Relaxed structures: I-43m Pd16S7(110) on Pnma ThSe2(100)

2 cells of Pd16S7(110) on 3 of ThSe2(100), with [001] along [001]; the film is strained by +5.0% and +1.4% in the plane and −3.0% along its normal. The learned potential PET-MAD placed the film on the substrate, for up to three pairs of terminations. DFT then relaxed up to 6 Å on each side of the interface, with the rest of the substrate held and the rest of the film rigid, and the same atoms of each slab alone.

The interface (64 Pd, 28 S, 72 Se and 36 Th atoms), relaxed in r2SCAN+rVV10:
200
Lattice="0 9.0853 0 -13.2972 0 0 0 0 48" pbc="T T F"
Se -9.969 1.845 6.838
Se -5.536 1.845 6.838
Se -1.104 1.845 6.838
Se -12.189 4.713 7.457
Se -7.757 4.713 7.457
Se -3.324 4.713 7.457
Th -12.186 1.556 8.575
Th -7.754 1.556 8.575
Th -3.321 1.556 8.575
Th -9.974 5.599 8.987
Th -5.541 5.599 8.987
Th -1.109 5.599 8.987
Se -9.967 8.451 9.183
Se -5.534 8.451 9.183
Se -1.102 8.451 9.183
Se -9.972 3.057 10.426
Se -5.54 3.057 10.426
Se -1.107 3.057 10.426
Se -12.189 6.163 11.015
Se -7.757 6.163 11.015
Se -3.325 6.163 11.015
Se -12.189 0.638 11.575
Se -7.757 0.638 11.575
Se -3.324 0.638 11.575
Th -12.189 3.442 12.548
Th -7.757 3.442 12.548
Th -3.324 3.442 12.548
Th -9.973 7.984 12.521
Th -5.54 7.984 12.521
Th -1.108 7.984 12.521
Se -9.973 5.181 13.37
Se -5.54 5.181 13.37
Se -1.108 5.181 13.37
Se -9.973 1.492 14.219
Se -5.54 1.492 14.219
Se -1.108 1.492 14.219
Se -12.189 7.593 14.656
Se -7.757 7.593 14.656
Se -3.324 7.593 14.656
Se -12.189 3.904 15.506
Se -7.757 3.904 15.506
Se -3.324 3.904 15.506
Th -9.973 5.644 16.327
Th -5.54 5.644 16.327
Th -1.108 5.644 16.327
Th -12.189 1.101 16.354
Th -7.757 1.101 16.354
Th -3.324 1.101 16.354
Se -9.973 8.447 17.175
Se -5.54 8.447 17.175
Se -1.108 8.447 17.175
Se -9.973 3.05 18.024
Se -5.54 3.05 18.024
Se -1.108 3.05 18.024
Se -12.189 6.035 18.462
Se -7.757 6.035 18.462
Se -3.324 6.035 18.462
Se -12.189 0.639 19.311
Se -7.757 0.639 19.311
Se -3.324 0.639 19.311
Th -9.973 7.984 20.132
Th -5.54 7.984 20.132
Th -1.108 7.984 20.132
Th -12.189 3.442 20.159
Th -7.757 3.442 20.159
Th -3.324 3.442 20.159
Se -9.973 5.181 20.98
Se -5.54 5.181 20.98
Se -1.108 5.181 20.98
Se -9.973 1.492 21.83
Se -5.54 1.492 21.83
Se -1.108 1.492 21.83
Se -12.189 7.593 22.267
Se -7.757 7.593 22.267
Se -3.324 7.593 22.267
Se -12.189 3.904 23.116
Se -7.757 3.904 23.116
Se -3.324 3.904 23.116
Th -7.787 1.082 23.889
Th -9.973 5.644 23.938
Th -5.54 5.644 23.938
Th -1.108 5.644 23.938
Th -3.303 1.143 23.964
Th -12.237 1.111 24.061
Se -5.499 8.442 24.651
Se -1.139 8.407 24.782
Se -10.043 8.456 24.873
Se -10.029 3.036 25.559
Se -5.484 3.094 25.646
Se -1.076 3.062 25.65
Se -7.821 6.032 26.069
Se -3.253 5.969 26.163
Se -12.175 6.026 26.259
Se -7.671 0.655 26.761
Se -3.296 0.73 26.884
Se -12.424 0.494 27.143
Th -5.503 7.777 27.486
Th -7.805 3.389 27.624
Th -1.234 7.711 27.699
Th -12.129 3.398 27.781
Th -9.921 7.837 27.847
Th -3.369 3.42 27.951
Se -5.641 5.111 28.688
Se -10.168 1.519 28.893
Se -1.089 4.892 28.98
Se -9.711 4.985 29.035
Se -3.384 8.212 29.416
Se -7.574 8.342 29.371
Pd -5.43 0.187 30.233
Pd -1.349 2.679 30.179
Pd -11.892 4.407 30.338
S -5.172 2.527 30.536
Pd -8.85 2.681 30.53
S -11.863 7.141 30.488
Pd -2.225 6.52 30.614
Pd -8.22 6.516 30.717
Pd -11.742 1.643 30.835
Pd -5.273 6.147 30.921
Pd -0.234 8.563 31.181
Pd -3.515 3.953 31.353
Pd -10.197 8.498 31.368
Pd -6.76 3.945 31.514
S -1.869 0.967 31.676
S -8.514 0.858 31.976
S -8.604 5.029 32.337
S -1.752 5.112 32.278
Pd -3.518 8.472 32.277
Pd -6.867 8.372 32.419
Pd -0.104 3.633 32.529
Pd -10.38 3.647 32.63
Pd -5.18 1.702 32.779
Pd -11.859 6.188 32.754
S -5.137 6.925 33.047
S -11.921 2.028 33.074
Pd -2.462 2.394 33.38
Pd -1.293 6.989 33.436
Pd -7.927 2.414 33.497
Pd -9.121 6.916 33.495
Pd -11.963 8.816 33.482
Pd -5.06 4.514 33.562
Pd -3.033 0.149 34.903
S -5.211 0.88 34.872
S -11.854 5.373 34.869
Pd -7.385 0.127 34.952
Pd -10.268 1.858 34.988
Pd -0.172 1.892 34.953
S -3.058 4.013 34.971
Pd -9.642 4.657 35.031
Pd -0.776 4.671 34.97
Pd -6.739 6.492 34.956
Pd -3.622 6.54 34.956
S -9.666 8.595 34.978
S -0.763 8.595 34.978
S -7.339 4.054 35.062
Pd -5.22 4.366 36.342
Pd -11.868 8.909 36.342
Pd -7.987 2.38 36.493
Pd -2.416 2.412 36.478
Pd -1.339 6.922 36.493
Pd -9.065 6.954 36.478
S -11.848 2.233 36.781
S -5.199 6.776 36.781
Pd -5.201 1.718 36.982
Pd -11.849 6.261 36.982
Pd -10.303 3.798 37.49
Pd -0.102 3.793 37.486
Pd -6.75 8.336 37.486
Pd -3.654 8.341 37.49
S -2.05 0.807 38.038
S -8.699 5.35 38.038
S -8.348 0.803 38.066
S -1.7 5.346 38.066
Pd -6.958 3.972 38.493
Pd -3.447 3.973 38.494
Pd -10.095 8.516 38.494
Pd -0.309 8.515 38.493
Pd -11.854 1.517 38.933
Pd -5.205 6.059 38.933
S -5.201 2.624 39.074
S -11.849 7.167 39.074
Pd -9.048 2.343 39.599
Pd -1.371 2.332 39.588
Pd -8.02 6.875 39.588
Pd -2.399 6.885 39.599
Pd -6.616 0.986 39.893
Pd -3.802 0.988 39.919
Pd -13.265 5.528 39.893
Pd -10.45 5.53 39.919
Pd -11.858 3.372 41.008
Pd -5.21 7.915 41.008
Pd -9.732 0.127 41.098
Pd -0.702 0.139 41.055
Pd -7.351 4.681 41.055
Pd -3.083 4.67 41.098
S -11.866 1.006 41.22
S -9.54 3.89 41.205
S -0.881 3.892 41.186
S -5.217 5.549 41.22
S -7.529 8.435 41.186
S -2.892 8.433 41.205

The strained slab of I-43m Pd16S7(110) alone (64 Pd and 28 S atoms), relaxed in r2SCAN+rVV10:
92
Lattice="0 9.0853 0 -13.2972 0 0 0 0 24" pbc="T T F"
Pd -5.165 0.033 6.556
Pd -11.826 4.576 6.556
Pd -9.133 2.476 6.726
Pd -1.252 2.452 6.729
Pd -7.905 6.991 6.729
Pd -2.489 7.024 6.726
S -5.184 2.375 6.752
S -11.833 6.918 6.753
Pd -11.838 1.702 7.15
Pd -5.19 6.244 7.15
Pd -3.542 3.865 7.449
Pd -6.825 3.863 7.467
Pd -10.191 8.408 7.452
Pd -0.177 8.406 7.465
S -8.49 0.734 7.914
S -1.887 0.721 7.935
S -8.534 5.263 7.941
S -1.84 5.278 7.907
Pd -10.257 3.917 8.635
Pd -0.127 3.924 8.617
Pd -6.774 8.466 8.611
Pd -3.607 8.46 8.641
Pd -5.193 1.768 8.988
Pd -11.841 6.31 8.988
S -11.848 2.326 9.278
S -5.198 6.868 9.278
Pd -7.966 2.332 9.494
Pd -2.419 2.337 9.494
Pd -9.067 6.88 9.497
Pd -1.317 6.873 9.491
Pd -5.167 4.495 9.597
Pd -11.821 9.038 9.597
S -5.198 0.849 11.048
S -3.009 3.995 11.048
S -11.849 5.391 11.048
S -9.656 8.539 11.049
Pd -7.405 0.129 11.123
Pd -2.99 0.136 11.14
Pd -10.254 1.92 11.073
Pd -0.14 1.914 11.071
S -7.396 3.977 11.069
Pd -9.641 4.677 11.138
Pd -0.758 4.673 11.124
Pd -6.788 6.456 11.071
Pd -3.604 6.463 11.073
S -0.746 8.518 11.067
Pd -5.222 4.365 12.48
Pd -11.871 8.908 12.48
Pd -7.99 2.379 12.631
Pd -2.418 2.411 12.615
Pd -1.341 6.921 12.631
Pd -9.067 6.954 12.615
S -11.85 2.232 12.918
S -5.201 6.775 12.918
Pd -5.203 1.717 13.119
Pd -11.852 6.26 13.119
Pd -10.305 3.797 13.628
Pd -0.104 3.793 13.623
Pd -6.753 8.335 13.623
Pd -3.656 8.34 13.628
S -8.351 0.802 14.203
S -2.053 0.806 14.176
S -8.701 5.349 14.176
S -1.702 5.345 14.203
Pd -6.96 3.971 14.631
Pd -3.449 3.972 14.632
Pd -10.098 8.515 14.632
Pd -0.312 8.514 14.631
Pd -11.856 1.516 15.07
Pd -5.208 6.058 15.07
S -5.203 2.623 15.212
S -11.852 7.166 15.212
Pd -9.05 2.342 15.737
Pd -1.374 2.331 15.725
Pd -8.022 6.874 15.725
Pd -2.401 6.885 15.737
Pd -6.619 0.985 16.03
Pd -13.267 5.527 16.03
Pd -3.804 0.987 16.057
Pd -10.453 5.529 16.057
Pd -11.861 3.372 17.145
Pd -5.212 7.914 17.145
Pd -9.735 0.126 17.235
Pd -0.705 0.138 17.193
Pd -7.353 4.681 17.193
Pd -3.086 4.669 17.235
S -9.543 3.889 17.343
S -0.883 3.891 17.323
S -7.532 8.434 17.323
S -2.894 8.432 17.343
S -11.868 1.005 17.357
S -5.22 5.548 17.357

The interface (64 Pd, 28 S, 72 Se and 36 Th atoms), relaxed in r2SCAN+rVV10:
200
Lattice="0 9.0853 0 -13.2972 0 0 0 0 48" pbc="T T F"
Se -9.969 1.845 6.797
Se -5.536 1.845 6.797
Se -1.104 1.845 6.797
Se -12.189 4.713 7.416
Se -7.757 4.713 7.416
Se -3.324 4.713 7.416
Th -12.186 1.556 8.534
Th -7.754 1.556 8.534
Th -3.321 1.556 8.534
Th -9.974 5.599 8.946
Th -5.541 5.599 8.946
Th -1.109 5.599 8.946
Se -9.967 8.451 9.142
Se -5.534 8.451 9.142
Se -1.102 8.451 9.142
Se -9.972 3.057 10.385
Se -5.54 3.057 10.385
Se -1.107 3.057 10.385
Se -12.189 6.163 10.975
Se -7.757 6.163 10.975
Se -3.325 6.163 10.975
Se -12.189 0.638 11.534
Se -7.757 0.638 11.534
Se -3.324 0.638 11.534
Th -12.189 3.442 12.508
Th -7.757 3.442 12.508
Th -3.324 3.442 12.508
Th -9.973 7.984 12.481
Th -5.54 7.984 12.481
Th -1.108 7.984 12.481
Se -9.973 5.181 13.329
Se -5.54 5.181 13.329
Se -1.108 5.181 13.329
Se -9.973 1.492 14.178
Se -5.54 1.492 14.178
Se -1.108 1.492 14.178
Se -12.189 7.593 14.615
Se -7.757 7.593 14.615
Se -3.324 7.593 14.615
Se -12.189 3.904 15.465
Se -7.757 3.904 15.465
Se -3.324 3.904 15.465
Th -12.189 1.101 16.313
Th -7.757 1.101 16.313
Th -3.324 1.101 16.313
Th -9.973 5.644 16.286
Th -5.54 5.644 16.286
Th -1.108 5.644 16.286
Se -9.973 8.447 17.134
Se -5.54 8.447 17.134
Se -1.108 8.447 17.134
Se -9.973 3.05 17.983
Se -5.54 3.05 17.983
Se -1.108 3.05 17.983
Se -12.189 6.035 18.421
Se -7.757 6.035 18.421
Se -3.324 6.035 18.421
Se -12.189 0.639 19.27
Se -7.757 0.639 19.27
Se -3.324 0.639 19.27
Th -12.189 3.442 20.118
Th -7.757 3.442 20.118
Th -3.324 3.442 20.118
Th -9.973 7.984 20.091
Th -5.54 7.984 20.091
Th -1.108 7.984 20.091
Se -9.973 5.181 20.94
Se -5.54 5.181 20.94
Se -1.108 5.181 20.94
Se -9.973 1.492 21.789
Se -5.54 1.492 21.789
Se -1.108 1.492 21.789
Se -12.189 7.593 22.226
Se -7.757 7.593 22.226
Se -3.324 7.593 22.226
Se -12.189 3.904 23.075
Se -7.757 3.904 23.075
Se -3.324 3.904 23.075
Th -12.197 1.115 23.942
Th -7.795 1.094 23.924
Th -3.281 1.097 23.931
Th -9.973 5.644 23.897
Th -5.54 5.644 23.897
Th -1.108 5.644 23.897
Se -5.538 8.475 24.739
Se -10.048 8.443 24.814
Se -1.037 8.433 24.827
Se -10.035 2.943 25.504
Se -1.024 2.943 25.492
Se -5.536 2.951 25.526
Se -12.19 6.025 26.021
Se -7.82 5.981 25.981
Se -3.281 5.966 25.999
Se -7.922 0.654 26.928
Se -3.143 0.663 26.923
Se -12.204 0.563 27.448
Th -12.191 3.418 27.48
Th -5.531 8.164 27.67
Th -7.56 3.372 27.766
Th -9.887 7.74 27.753
Th -1.219 7.721 27.781
Th -3.579 3.344 27.875
Se -9.917 4.888 28.428
Se -1.185 4.855 28.415
Se -5.583 5.227 28.418
S -5.516 1.544 29.273
Se -12.181 7.269 29.567
Se -7.532 7.444 29.622
Se -3.566 7.462 29.637
Pd -7.665 0.734 30.308
Pd -3.31 0.785 30.276
S -9.815 0.003 30.455
S -1.2 9.001 30.565
S -7.759 3.909 30.672
S -3.473 4.061 30.728
Pd -10.052 4.494 30.793
Pd -1.209 4.725 30.818
S -12.239 5.386 30.851
Pd -0.553 2.043 31.041
Pd -10.926 1.799 31.293
Pd -7.29 5.996 31.682
Pd -4.118 6.1 31.691
Pd -5.639 3.879 31.804
Pd -12.505 8.758 31.862
Pd -1.72 7.316 32.184
Pd -9.64 7.366 32.158
Pd -8.428 2.45 32.258
Pd -2.944 2.539 32.302
S -12.398 2.8 32.733
S -5.767 7.459 32.754
Pd -12.326 6.281 32.912
Pd -5.7 1.605 32.994
Pd -10.667 4.196 33.347
Pd -7.534 8.811 33.304
Pd -3.926 8.756 33.28
Pd -0.798 4.24 33.358
S -9.031 5.758 33.704
S -2.447 5.756 33.752
S -9.231 1.09 33.878
S -2.265 1.065 33.861
Pd -7.314 4.247 34.185
Pd -4.136 4.218 34.24
Pd -10.848 8.648 34.314
Pd -0.624 8.657 34.344
Pd -12.389 1.938 34.822
Pd -5.737 6.551 34.831
S -5.745 2.67 34.961
S -12.38 7.088 35.037
Pd -1.862 2.702 35.345
Pd -8.511 7.245 35.345
Pd -9.594 2.732 35.357
Pd -2.945 7.275 35.357
Pd -5.745 0.147 35.49
Pd -12.393 4.689 35.49
Pd -10.141 0.456 36.85
Pd -1.298 0.451 36.86
S -12.364 1.159 36.895
Pd -7.345 2.249 36.906
Pd -4.103 2.25 36.9
S -10.205 4.332 36.928
S -1.232 4.313 36.912
Pd -7.947 4.994 36.86
Pd -3.493 4.998 36.85
S -5.716 5.701 36.895
Pd -10.751 6.793 36.9
Pd -0.697 6.792 36.906
S -7.881 8.855 36.912
S -3.556 8.874 36.928
Pd -5.712 0.252 38.371
Pd -12.36 4.794 38.371
Pd -9.625 2.67 38.491
Pd -1.809 2.662 38.491
Pd -8.458 7.205 38.491
Pd -2.976 7.213 38.491
S -5.725 2.609 38.659
S -12.374 7.151 38.659
Pd -12.365 2.106 38.936
Pd -5.716 6.649 38.936
Pd -7.287 4.195 39.319
Pd -4.152 4.19 39.303
Pd -10.801 8.732 39.303
Pd -0.639 8.738 39.319
S -9.145 1.064 40.115
S -2.287 1.075 40.135
S -8.935 5.617 40.135
S -2.497 5.607 40.115
Pd -0.729 4.247 40.501
Pd -10.699 4.251 40.507
Pd -7.378 8.79 40.501
Pd -4.05 8.794 40.507
Pd -5.718 2.044 40.815
Pd -12.366 6.587 40.815
S -12.363 2.751 41.168
S -5.714 7.294 41.168
Pd -12.357 0.38 41.336
Pd -8.432 2.832 41.268
Pd -3.011 2.848 41.275
Pd -5.708 4.922 41.336
Pd -9.66 7.391 41.275
Pd -1.783 7.374 41.268

The strained slab of I-43m Pd16S7(110) alone (64 Pd and 28 S atoms), relaxed in r2SCAN+rVV10:
92
Lattice="0 9.0853 0 -13.2972 0 0 0 0 24" pbc="T T F"
S -5.74 1.135 6.567
S -8.058 4.091 6.562
S -3.459 4.085 6.58
S -12.406 5.678 6.567
S -10.092 8.638 6.561
S -1.385 8.628 6.574
Pd -7.885 0.258 6.85
Pd -3.589 0.271 6.839
Pd -10.263 4.803 6.845
Pd -1.254 4.813 6.841
Pd -5.76 3.475 6.932
Pd -12.382 8.015 6.939
Pd -10.963 1.211 7.838
Pd -0.53 1.163 7.918
Pd -7.18 5.74 7.852
Pd -4.311 5.704 7.924
Pd -8.536 2.557 8.188
Pd -2.958 2.555 8.2
Pd -9.604 7.105 8.186
Pd -1.881 7.101 8.202
S -12.387 2.799 8.801
S -5.756 7.342 8.798
Pd -5.741 1.607 8.87
Pd -12.388 6.145 8.871
Pd -10.625 4.157 9.415
Pd -0.855 4.158 9.402
Pd -7.509 8.707 9.418
Pd -3.985 8.695 9.4
S -2.296 1.046 9.803
S -9.187 1.073 9.809
S -8.938 5.602 9.79
S -2.535 5.604 9.816
Pd -7.331 4.032 10.321
Pd -4.135 4.021 10.343
Pd -10.784 8.579 10.322
Pd -0.685 8.563 10.339
Pd -12.381 1.888 10.883
Pd -5.732 6.431 10.882
S -5.74 2.451 10.997
S -12.375 6.995 10.995
Pd -9.598 2.62 11.399
Pd -1.867 2.589 11.387
Pd -8.515 7.132 11.387
Pd -2.949 7.162 11.399
Pd -5.749 0.034 11.532
Pd -12.397 4.577 11.532
Pd -10.146 0.343 12.892
Pd -1.302 0.339 12.902
S -12.368 1.046 12.937
Pd -7.349 2.136 12.948
Pd -4.107 2.137 12.941
Pd -7.951 4.882 12.902
Pd -3.497 4.886 12.892
S -5.72 5.589 12.937
Pd -10.756 6.68 12.941
Pd -0.701 6.679 12.948
S -10.209 4.219 12.97
S -1.237 4.2 12.954
S -7.885 8.743 12.954
S -3.561 8.762 12.97
Pd -5.716 0.139 14.413
Pd -12.365 4.682 14.413
Pd -1.813 2.55 14.533
Pd -9.629 2.558 14.532
Pd -8.462 7.092 14.533
Pd -2.981 7.101 14.532
S -5.729 2.496 14.701
S -12.378 7.039 14.701
Pd -12.369 1.994 14.978
Pd -5.721 6.536 14.978
Pd -4.156 4.077 15.344
Pd -10.805 8.62 15.344
Pd -7.292 4.083 15.361
Pd -0.643 8.625 15.361
S -9.15 0.952 16.157
S -2.291 0.962 16.176
S -8.939 5.505 16.176
S -2.501 5.494 16.157
Pd -10.703 4.138 16.549
Pd -0.734 4.134 16.543
Pd -7.382 8.677 16.543
Pd -4.054 8.681 16.549
Pd -5.722 1.931 16.857
Pd -12.37 6.474 16.857
S -12.367 2.639 17.209
S -5.718 7.181 17.209
Pd -8.436 2.719 17.309
Pd -3.015 2.736 17.316
Pd -9.664 7.278 17.316
Pd -1.787 7.262 17.309
Pd -12.361 0.267 17.377
Pd -5.712 4.809 17.377
